Relaxed structures from a DFT study of HNMe2 adsorbed on Si(110), with one H on each top Si atom

They can include metastable forms and reference structures, such as a clean host or a free molecule. Learned potentials proposed many of the starting structures, and made any amorphous part.

A slab (C2H31NSi60), relaxed in r2SCAN+rVV10 with the first 24 atoms held:
94
Lattice="11.531 0 0 0 10.8715 0 0 0 31" pbc="T T F"
H 0 0.874 5
H 3.844 0.874 5
H 7.687 0.874 5
H 1.922 3.203 5
H 5.766 3.203 5
H 9.609 3.203 5
H 0 6.309 5
H 3.844 6.309 5
H 7.687 6.309 5
H 1.922 8.639 5
H 5.766 8.639 5
H 9.609 8.639 5
Si 0 0 6.214
Si 3.844 0 6.214
Si 7.687 0 6.214
Si 1.922 4.077 6.214
Si 5.766 4.077 6.214
Si 9.609 4.077 6.214
Si 0 5.436 6.214
Si 3.844 5.436 6.214
Si 7.687 5.436 6.214
Si 1.922 9.513 6.214
Si 5.766 9.513 6.214
Si 9.609 9.513 6.214
Si 0 1.36 8.129
Si 3.843 1.361 8.127
Si 7.688 1.361 8.126
Si 1.922 2.72 8.13
Si 5.766 2.719 8.129
Si 9.609 2.72 8.13
Si 0 6.793 8.13
Si 3.844 6.794 8.129
Si 7.687 6.794 8.13
Si 1.922 8.153 8.129
Si 5.766 8.152 8.125
Si 9.61 8.152 8.129
Si 0 0 10.048
Si 1.922 9.513 10.048
Si 5.766 9.513 10.04
Si 9.609 9.513 10.048
Si 3.845 10.87 10.041
Si 7.686 10.87 10.04
Si 1.925 4.077 10.051
Si 5.766 4.077 10.05
Si 9.607 4.077 10.051
Si 0 5.434 10.05
Si 3.846 5.439 10.053
Si 7.685 5.439 10.053
Si 3.847 1.345 11.967
Si 7.685 1.346 11.965
Si 0 1.36 11.968
Si 1.927 2.712 11.968
Si 5.766 2.71 11.967
Si 9.604 2.712 11.968
Si 0 6.797 11.967
Si 3.856 6.808 11.968
Si 7.676 6.808 11.968
Si 1.924 8.154 11.969
Si 5.766 8.19 11.978
Si 9.607 8.154 11.969
Si 1.925 4.087 13.874
Si 5.766 4.084 13.874
Si 9.606 4.086 13.874
Si 0 5.425 13.874
Si 3.846 5.431 13.874
Si 7.685 5.431 13.874
Si 1.922 9.522 13.879
Si 5.766 9.521 13.933
Si 9.61 9.523 13.879
Si 0 10.864 13.878
Si 3.845 10.862 13.889
Si 7.687 10.863 13.887
H 5.768 8.51 15.027
H 0 0.866 15.093
H 3.803 0.91 15.066
H 7.728 0.915 15.061
H 1.927 3.22 15.094
H 5.766 3.215 15.094
H 9.604 3.22 15.093
H 0 6.294 15.092
H 3.846 6.295 15.096
H 7.685 6.295 15.096
H 1.915 8.647 15.093
H 9.615 8.648 15.093
N 5.774 10.46 16.883
H 5.763 0.587 17.055
H 4.526 8.804 17.091
H 7.065 8.835 17.079
H 3.691 10.36 17.062
H 7.861 10.412 17.056
C 4.578 9.843 17.43
C 6.988 9.871 17.423
H 4.551 9.839 18.53
H 7.018 9.861 18.523

A slab (C2H31NSi60), relaxed in r2SCAN+rVV10 with the first 24 atoms held:
94
Lattice="11.531 0 0 0 10.8715 0 0 0 31" pbc="T T F"
H 0 0.874 5
H 3.844 0.874 5
H 7.687 0.874 5
H 1.922 3.203 5
H 5.766 3.203 5
H 9.609 3.203 5
H 0 6.309 5
H 3.844 6.309 5
H 7.687 6.309 5
H 1.922 8.639 5
H 5.766 8.639 5
H 9.609 8.639 5
Si 0 0 6.214
Si 3.844 0 6.214
Si 7.687 0 6.214
Si 1.922 4.077 6.214
Si 5.766 4.077 6.214
Si 9.609 4.077 6.214
Si 0 5.436 6.214
Si 3.844 5.436 6.214
Si 7.687 5.436 6.214
Si 1.922 9.513 6.214
Si 5.766 9.513 6.214
Si 9.609 9.513 6.214
Si 0 1.358 8.13
Si 3.844 1.358 8.129
Si 7.688 1.357 8.13
Si 1.921 2.716 8.127
Si 5.767 2.716 8.126
Si 9.609 2.717 8.129
Si 0 6.797 8.129
Si 3.844 6.797 8.125
Si 7.688 6.797 8.129
Si 1.922 8.155 8.129
Si 5.766 8.155 8.13
Si 9.609 8.156 8.13
Si 1.923 4.079 10.04
Si 5.765 4.079 10.04
Si 9.61 4.078 10.048
Si 0.001 5.436 10.048
Si 3.844 5.436 10.039
Si 7.687 5.436 10.047
Si 0.003 0 10.051
Si 3.844 0.001 10.051
Si 7.685 0 10.051
Si 1.924 9.51 10.053
Si 5.764 9.51 10.053
Si 9.61 9.516 10.05
Si 0.005 1.366 11.968
Si 3.844 1.368 11.967
Si 7.683 1.366 11.968
Si 1.925 2.733 11.966
Si 5.763 2.733 11.966
Si 9.61 2.718 11.968
Si 0.003 6.795 11.969
Si 3.844 6.76 11.976
Si 7.685 6.795 11.968
Si 1.934 8.141 11.968
Si 5.754 8.141 11.968
Si 9.61 8.152 11.967
Si 1.924 4.088 13.889
Si 5.765 4.088 13.888
Si 9.61 4.086 13.878
Si 0 5.427 13.88
Si 3.845 5.43 13.931
Si 7.688 5.427 13.879
Si 1.925 9.518 13.874
Si 5.763 9.518 13.873
Si 9.61 9.524 13.874
Si 0.004 10.863 13.874
Si 3.844 10.865 13.874
Si 7.684 10.863 13.874
H 3.844 6.444 15.022
H 0.006 0.858 15.093
H 3.844 0.863 15.094
H 7.682 0.858 15.093
H 1.884 3.168 15.065
H 5.806 3.167 15.063
H 9.61 3.213 15.093
H 7.695 6.303 15.092
H 11.525 6.303 15.093
H 1.925 8.655 15.096
H 5.764 8.655 15.096
H 9.61 8.655 15.092
N 3.858 4.504 16.88
H 5.944 4.587 17.047
H 3.862 3.507 17.059
H 1.773 4.574 17.065
H 2.585 6.143 17.078
H 5.122 6.151 17.066
C 2.653 5.108 17.425
C 5.063 5.115 17.414
H 2.63 5.122 18.526
H 5.096 5.13 18.515
